Relaxed structures: Fm-3m LaMg3(110) on Fm-3m TaN(100)

3 cells of LaMg3(110) on 12 of TaN(100), with [1-1-2] along [011]; the film is strained by +1.8% and −4.1% in the plane and +0.4% along its normal. The learned potential PET-MAD placed the film on the substrate, for up to three pairs of terminations. DFT then relaxed up to 6 Å on each side of the interface, with the rest of the substrate held and the rest of the film rigid, and the same atoms of each slab alone.

The interface (15 La, 45 Mg, 72 N and 72 Ta atoms), relaxed in r2SCAN+rVV10:
204
Lattice="9.3095 0 0 0 12.4126 0 0 0 38.4" pbc="T T F"
N 2.826 3.003 6.971
N 5.929 3.003 6.971
N 9.032 3.003 6.971
N 2.826 6.106 6.971
N 5.929 6.106 6.971
N 9.032 6.106 6.971
N 2.826 9.209 6.971
N 5.929 9.209 6.971
N 9.032 9.209 6.971
N 2.826 12.312 6.971
N 5.929 12.312 6.971
N 9.032 12.312 6.971
Ta 1.272 1.448 7.332
Ta 4.376 1.448 7.332
Ta 7.479 1.448 7.332
Ta 1.272 4.551 7.332
Ta 4.376 4.551 7.332
Ta 7.479 4.551 7.332
Ta 1.272 7.654 7.332
Ta 4.376 7.654 7.332
Ta 7.479 7.654 7.332
Ta 1.272 10.757 7.332
Ta 4.376 10.757 7.332
Ta 7.479 10.757 7.332
Ta 2.865 3.025 9.257
Ta 5.969 3.025 9.257
Ta 9.072 3.025 9.257
Ta 2.865 6.128 9.257
Ta 5.969 6.128 9.257
Ta 9.072 6.128 9.257
Ta 2.865 9.231 9.257
Ta 5.969 9.231 9.257
Ta 9.072 9.231 9.257
Ta 2.865 12.334 9.257
Ta 5.969 12.334 9.257
Ta 9.072 12.334 9.257
N 1.314 1.476 9.508
N 4.418 1.476 9.508
N 7.521 1.476 9.508
N 1.314 4.579 9.508
N 4.418 4.579 9.508
N 7.521 4.579 9.508
N 1.314 7.683 9.508
N 4.418 7.683 9.508
N 7.521 7.683 9.508
N 1.314 10.786 9.508
N 4.418 10.786 9.508
N 7.521 10.786 9.508
N 2.802 3.011 11.512
N 5.905 3.011 11.512
N 9.009 3.011 11.512
N 2.802 6.114 11.512
N 5.905 6.114 11.512
N 9.009 6.114 11.512
N 2.802 9.217 11.512
N 5.905 9.217 11.512
N 9.009 9.217 11.512
N 2.802 12.32 11.512
N 5.905 12.32 11.512
N 9.009 12.32 11.512
Ta 1.259 1.462 11.723
Ta 4.362 1.462 11.723
Ta 7.465 1.462 11.723
Ta 1.259 4.565 11.723
Ta 4.362 4.565 11.723
Ta 7.465 4.565 11.723
Ta 1.259 7.668 11.723
Ta 4.362 7.668 11.723
Ta 7.465 7.668 11.723
Ta 1.259 10.771 11.723
Ta 4.362 10.771 11.723
Ta 7.465 10.771 11.723
Ta 2.79 2.918 13.741
Ta 9.19 2.906 13.73
Ta 5.992 3.187 13.699
Ta 2.987 6.168 13.709
Ta 9.017 6.24 13.71
Ta 2.824 9.185 13.726
Ta 9.174 9.182 13.73
Ta 6.014 9.389 13.707
Ta 5.984 12.248 13.744
Ta 2.996 12.312 13.708
Ta 9.009 12.384 13.719
Ta 5.973 6.041 13.753
N 4.51 1.5 13.933
N 1.327 4.628 13.88
N 7.669 4.551 13.907
N 4.528 7.732 13.933
N 1.371 1.308 13.975
N 7.444 1.516 13.957
N 4.329 4.523 13.982
N 1.375 7.61 13.964
N 7.442 7.733 13.954
N 4.383 10.731 14.035
N 1.338 10.829 13.968
N 7.632 10.766 14.021
N 5.938 3.1 15.907
N 5.987 6.023 15.948
N 8.956 6.063 15.91
N 2.95 6.215 15.927
N 2.759 2.978 15.989
N 9.181 3.022 15.969
N 2.809 9.156 16.014
N 6.02 9.239 15.971
N 9.143 9.192 15.988
N 5.948 12.319 16.043
N 2.958 12.391 16.02
N 8.981 12.354 15.952
Ta 7.531 4.441 16.117
Ta 1.338 4.707 16.1
Ta 1.279 1.358 16.187
Ta 7.469 1.53 16.198
Ta 4.474 1.593 16.158
Ta 4.321 4.558 16.244
Ta 1.262 7.525 16.167
Ta 4.519 7.687 16.16
Ta 7.5 7.65 16.21
Ta 1.319 10.869 16.201
Ta 4.385 10.708 16.271
Ta 7.574 10.723 16.259
Ta 9.159 6.202 18.134
Ta 8.964 2.898 18.179
Ta 6.035 2.957 18.244
Ta 2.944 3.128 18.245
N 1.208 4.472 18.227
N 7.548 4.639 18.211
Ta 2.889 5.943 18.235
Ta 5.967 6.287 18.2
Ta 2.911 9.3 18.193
Ta 9.087 9.28 18.214
Ta 2.876 12.133 18.245
Ta 9.071 12.209 18.237
Ta 6.072 12.356 18.207
N 1.369 1.43 18.299
N 4.386 1.389 18.275
N 1.424 7.703 18.278
N 4.343 7.698 18.32
Ta 5.911 9.364 18.252
N 4.608 4.579 18.425
N 7.54 7.762 18.419
N 7.563 1.378 18.488
N 1.299 10.717 18.546
N 4.486 10.844 18.597
N 7.515 10.751 18.654
Mg 1.29 4.411 20.412
Mg 7.615 4.884 20.36
Mg 4.461 1.397 20.465
Mg 4.376 7.727 20.515
Mg 1.433 7.26 20.64
Mg 1.208 10.255 20.786
Mg 4.44 10.776 20.843
La 1.298 1.218 20.853
Mg 7.324 2.112 20.914
La 7.526 8.077 20.917
Mg 7.659 11.477 20.865
La 4.484 4.557 20.973
La 5.832 0.367 23.441
La 9.036 4.54 23.425
La 2.928 8.789 23.427
Mg 6.053 9.647 23.413
Mg 2.699 11.94 23.354
Mg 2.755 5.635 23.534
Mg 8.885 1.357 23.638
Mg 2.89 2.575 23.606
Mg 6.013 3.51 23.619
Mg 5.906 6.584 23.602
Mg 9.044 10.742 23.561
Mg 9.219 7.706 23.65
La 1.291 0.433 26.169
Mg 4.381 1.417 26.169
Mg 7.496 2.503 26.168
Mg 1.304 3.588 26.169
La 4.394 4.571 26.169
Mg 7.484 5.555 26.169
Mg 1.29 6.641 26.168
Mg 4.407 7.726 26.169
La 7.497 8.709 26.169
Mg 1.278 9.693 26.169
Mg 4.393 10.778 26.168
Mg 7.51 11.863 26.169
Mg 9.049 1.403 28.748
Mg 2.843 5.54 28.748
Mg 5.946 9.678 28.748
La 5.941 0.435 28.837
Mg 2.837 2.501 28.824
Mg 5.939 3.604 28.753
La 9.044 4.573 28.837
Mg 5.94 6.639 28.824
Mg 9.042 7.742 28.753
La 2.838 8.71 28.837
Mg 9.043 10.776 28.824
Mg 2.835 11.879 28.753
Mg 7.491 2.504 31.183
Mg 1.285 6.642 31.183
Mg 4.388 10.78 31.183
La 1.283 0.436 31.381
La 4.386 4.573 31.381
La 7.489 8.711 31.381
Mg 4.458 1.376 31.527
Mg 1.211 3.635 31.536
Mg 7.561 5.514 31.527
Mg 4.314 7.772 31.536
Mg 1.355 9.651 31.527
Mg 7.417 11.91 31.536

The strained slab of Fm-3m LaMg3(110) alone (15 La and 45 Mg atoms), relaxed in r2SCAN+rVV10:
60
Lattice="9.3095 0 0 0 12.4126 0 0 0 24" pbc="T T F"
Mg 1.223 3.63 6.55
Mg 4.325 7.764 6.55
Mg 4.486 1.357 6.55
Mg 7.582 5.492 6.553
Mg 1.37 9.637 6.56
Mg 7.441 11.897 6.56
La 1.307 0.427 6.668
La 4.403 4.56 6.669
La 7.504 8.695 6.667
Mg 7.509 2.49 6.933
Mg 1.302 6.631 6.933
Mg 4.406 10.767 6.934
Mg 2.854 2.491 9.315
La 9.06 4.56 9.35
Mg 5.956 6.629 9.316
La 2.855 8.697 9.35
Mg 9.06 10.767 9.318
La 5.956 0.422 9.35
Mg 9.076 1.395 9.382
Mg 5.94 3.587 9.381
Mg 2.87 5.533 9.383
Mg 9.043 7.725 9.381
Mg 5.975 9.671 9.383
Mg 2.836 11.862 9.382
La 1.303 0.422 12.016
Mg 4.393 1.406 12.016
Mg 7.508 2.492 12.015
Mg 1.316 3.577 12.016
La 4.406 4.56 12.016
Mg 7.496 5.544 12.016
Mg 1.302 6.629 12.015
Mg 4.419 7.714 12.016
La 7.509 8.697 12.016
Mg 1.29 9.681 12.016
Mg 4.405 10.767 12.015
Mg 7.522 11.852 12.016
Mg 9.061 1.391 14.595
Mg 5.951 3.593 14.601
Mg 2.855 5.529 14.595
Mg 9.054 7.73 14.601
Mg 5.958 9.666 14.595
Mg 2.847 11.868 14.601
La 5.953 0.424 14.685
Mg 2.849 2.49 14.672
La 9.057 4.562 14.685
Mg 5.952 6.628 14.672
La 2.85 8.699 14.685
Mg 9.055 10.765 14.672
Mg 7.503 2.493 17.031
Mg 1.297 6.631 17.031
Mg 4.4 10.768 17.031
La 1.295 0.424 17.229
La 4.398 4.562 17.229
La 7.501 8.699 17.229
Mg 4.47 1.365 17.374
Mg 1.223 3.624 17.383
Mg 7.573 5.502 17.374
Mg 4.326 7.761 17.383
Mg 1.367 9.64 17.374
Mg 7.429 11.899 17.383
